Relaxed surfaces of SnNb2O6 (C2/c)

Miller indices refer to the conventional cell with roughly a = 17.1 Å, b = 4.9 Å, c = 5.5 Å, beta = 90.8°. A slab's termination, or an adsorbate's site, needn't be the most stable one. Unless it was free, the lattice is the bulk crystal's, which may come from another functional.

A (100) slab (8 Nb, 24 O and 4 Sn atoms), relaxed in r2SCAN+rVV10:
36
Lattice="4.8788 0 0 0 5.55 0 0 0 31.8592" pbc="T T F"
Sn 1.453 1.569 7.859
O 0.471 3.284 8.613
O 4.697 0.613 8.723
O 2.543 2.212 9.684
O 2.309 5.12 9.74
Nb 1.182 3.745 10.23
Nb 3.79 0.883 10.279
O 4.603 4.705 11.126
O 0.266 1.954 11.16
O 2.205 3.497 12.116
O 2.726 0.734 12.184
Nb 1.283 1.727 13.019
Nb 3.61 4.498 13.044
O 0.183 0.326 13.485
O 4.729 3.118 13.509
O 2.072 2.157 14.681
O 2.807 4.909 14.688
Sn 3.579 1.253 15.931
Sn 1.299 3.998 15.928
O 2.071 0.342 17.171
O 2.807 3.094 17.179
O 0.15 2.132 18.351
O 4.696 4.925 18.374
Nb 1.269 0.752 18.816
Nb 3.596 3.523 18.84
O 2.673 1.753 19.743
O 2.153 4.517 19.675
O 0.276 0.545 20.733
O 4.613 3.297 20.699
Nb 3.696 1.506 21.629
Nb 1.089 4.367 21.58
O 2.57 0.131 22.12
O 2.336 3.038 22.175
O 0.182 4.638 23.137
O 4.408 1.967 23.247
Sn 3.426 3.682 24

A (100) slab (8 Nb, 24 O and 4 Sn atoms), relaxed in r2SCAN+rVV10:
36
Lattice="4.8788 0 0 0 5.55 0 0 0 30.8043" pbc="T T F"
O 2.528 0.72 7.36
O 2.351 3.495 7.36
Nb 1.373 1.955 8.191
Nb 3.506 4.73 8.191
O 0.037 0.59 8.345
O 4.842 3.365 8.345
O 2.022 2.115 9.935
O 2.856 4.89 9.935
Sn 3.58 1.246 11.132
Sn 1.298 4.021 11.132
O 2.07 0.335 12.377
O 2.808 3.11 12.377
O 0.197 2.196 13.561
O 4.682 4.971 13.561
Nb 1.271 0.776 14.025
Nb 3.608 3.551 14.025
O 2.743 1.733 14.881
O 2.136 4.508 14.881
O 0.304 0.593 15.924
O 4.575 3.368 15.924
Nb 3.711 1.55 16.78
Nb 1.168 4.325 16.78
O 2.636 0.13 17.243
O 2.242 2.905 17.243
O 4.51 1.991 18.427
O 0.369 4.766 18.427
Sn 1.141 1.08 19.673
Sn 3.738 3.855 19.673
O 4.462 0.211 20.869
O 0.417 2.986 20.869
O 2.476 1.736 22.459
O 2.402 4.511 22.459
Nb 3.813 0.371 22.613
Nb 1.066 3.146 22.613
O 0.089 1.606 23.444
O 4.79 4.381 23.444

A (110) slab (12 Nb, 36 O and 6 Sn atoms), relaxed in r2SCAN+rVV10:
54
Lattice="5.55 0 0 -0.1496 8.8812 0 0 0 29.7904" pbc="T T F"
O 1.131 5.303 6.974
Nb 1.323 5.097 8.648
O 2.31 1.197 8.747
Sn 3.458 8.329 8.792
O 0.327 3.336 9.126
O 2.982 4.103 9.058
O 2.023 6.803 9.305
O 5.214 5.717 9.723
Nb 1.042 1.705 9.917
O 0.242 0.033 10.163
Nb 4.295 4.186 10.398
O 4.527 2.265 10.917
O 2.964 8.621 10.93
Sn 1.104 7.334 11.18
O 1.898 2.169 11.534
O 3.081 4.655 11.737
O 0.279 4.368 11.964
Nb 3.686 1.043 12.186
Nb 1.678 3.79 12.944
O 5.156 0.356 13.026
O 2.351 0.247 13.454
O 3.507 2.66 13.551
Sn 3.981 6.474 13.778
O 0.746 2.522 14.159
O 2.089 5.181 14.157
Nb 0.914 0.432 14.618
O 4.905 4.885 14.864
O 0.346 7.517 14.927
Nb 4.486 3.089 15.172
O 4.654 0.999 15.631
O 3.162 7.221 15.634
Sn 1.27 5.928 16.012
O 1.893 0.861 16.239
O 3.049 3.274 16.336
O 0.245 3.164 16.765
Nb 3.573 8.612 16.846
Nb 1.714 2.478 17.604
O 4.972 8.034 17.826
O 2.17 7.747 18.053
O 3.502 1.352 18.257
Sn 4.147 5.068 18.61
O 0.874 1.256 18.874
O 2.287 3.781 18.86
Nb 0.956 8.216 19.393
O 5.158 3.488 19.628
Nb 4.359 1.816 19.874
O 0.037 6.685 20.067
O 3.228 5.599 20.485
O 5.074 0.185 20.664
O 2.269 8.299 20.732
O 3.091 2.324 21.044
Sn 1.793 4.074 20.998
Nb 3.927 7.305 21.142
O 4.119 7.099 22.816

A (100) slab (12 Nb, 36 O and 6 Sn atoms), relaxed in r2SCAN+rVV10 with the first 20 atoms held:
54
Lattice="4.8788 0 0 0 5.55 0 0 0 40.3988" pbc="T T F"
Sn 3.57 1.238 15.93
Sn 1.309 4.013 15.93
O 2.052 0.337 17.167
O 2.826 3.112 17.167
O 0.209 2.209 18.368
O 4.669 4.984 18.368
Nb 1.269 0.777 18.824
Nb 3.61 3.552 18.824
O 2.751 1.727 19.672
O 2.128 4.502 19.672
O 0.311 0.599 20.727
O 4.568 3.374 20.727
Nb 3.708 1.549 21.575
Nb 1.171 4.324 21.575
O 2.649 0.118 22.031
O 2.23 2.893 22.031
O 4.492 1.989 23.231
O 0.387 4.764 23.231
Sn 1.13 1.088 24.469
Sn 3.749 3.863 24.469
Sn 1.455 1.57 7.857
O 0.473 3.286 8.609
O 4.7 0.615 8.722
O 2.544 2.215 9.68
O 2.313 5.121 9.735
Nb 1.186 3.748 10.225
Nb 3.792 0.888 10.279
O 4.606 4.708 11.125
O 0.267 1.958 11.157
O 2.209 3.499 12.112
O 2.728 0.736 12.179
Nb 1.286 1.73 13.018
Nb 3.614 4.5 13.037
O 0.186 0.329 13.484
O 4.733 3.121 13.506
O 2.079 2.157 14.676
O 2.812 4.918 14.683
O 4.506 0.183 25.715
O 0.36 2.944 25.723
O 2.585 1.98 26.893
O 2.254 4.772 26.915
Nb 3.704 0.601 27.361
Nb 1.153 3.371 27.381
O 4.59 4.365 28.219
O 0.231 1.602 28.286
O 2.173 3.143 29.241
O 2.712 0.393 29.274
Nb 3.526 4.213 30.12
Nb 1.253 1.353 30.173
O 4.774 2.886 30.719
O 0.127 5.53 30.664
O 2.618 4.487 31.677
O 1.966 1.815 31.79
Sn 0.984 3.531 32.542
